Crystal record: Hf2W (C2/m)

This crystal was modelled from Ti2Mo (C2/m; itself a constructed crystal) by replacing Ti by Hf, then replacing Mo by W.

PBEsol: plane-wave DFT (our DFT code), gave the structure
HSE06: hybrid DFT (our DFT code), relaxed for itself
PET-OMat-S: machine-learned potential, relaxed for itself
r2SCAN: meta-GGA DFT (our DFT code), relaxed for itself

Computing times, on virtual CPUs of a shared AMD EPYC server
Method | k-points | One run
PBEsol (our DFT code) | 10×10×8 | 2 min on 1 CPU
rMS-RPBEl (VASP) | 10×10×8 | not given
r2SCAN (our DFT code) | 10×10×8 | 53 s on 2 CPUs
HSE12s (our DFT code) | 8×8×7 | 70 s on 8 CPUs
HSE06 (our DFT code) | 8×8×7 | 77 s on 8 CPUs
PET-OMat-S | n/a | under 1 s on 1 CPU
One run is the wall time to compute the 6-atom cell from scratch, at fixed geometry with those k-points, plus any analysis of its bands, orbitals and charges, which differs between methods.

HSE06 tends to make a metal's bands too wide and its moments too large, so a GGA is often nearer to measurement. The density of states is a broadened average over interpolated bands, and can be 20% or more from the value at the Fermi level itself.

The crystal is monoclinic (C2/m). Its primitive cell in POSCAR format:
Hf2W
1.0
5.0549 -2.3606 0.0075
5.0549 2.3606 0.0075
-3.2942 0 4.8254
Hf W
4 2
Direct
0.0295 0.0295 0.2782
0.9705 0.9705 0.7218
0.3256 0.3256 0.9034
0.6744 0.6744 0.0966
0.3526 0.3526 0.4242
0.6474 0.6474 0.5758

Property | PBEsol | HSE06 | PET-OMat-S | r2SCAN
Formation energy (eV/atom) | 0.054 | 0.105 | 0.066 | 0.064
Volume per atom (Å³) | 19.21 | 20.02 | 19.94 | 19.78
Bulk modulus (GPa) | 147 | n/a | 128 | n/a
Density of states at E_F (states/eV per atom) | 0.92 | 0.58 | n/a | 0.80
Shear modulus (GPa) | 70 | n/a | 53 | n/a
Debye temperature from elasticity (K) | 264 | n/a | 232 | n/a
Highest phonon at Γ (cm⁻¹) | 173 | n/a | 164 | n/a

It has no band gap in PBEsol, and the states at the Fermi level are mainly Hf d and W d. It has none in HSE12s or HSE06 either.

At 0 K, PBEsol finds no imaginary vibration at the zone centre. In PBEsol it is unstable against its elements.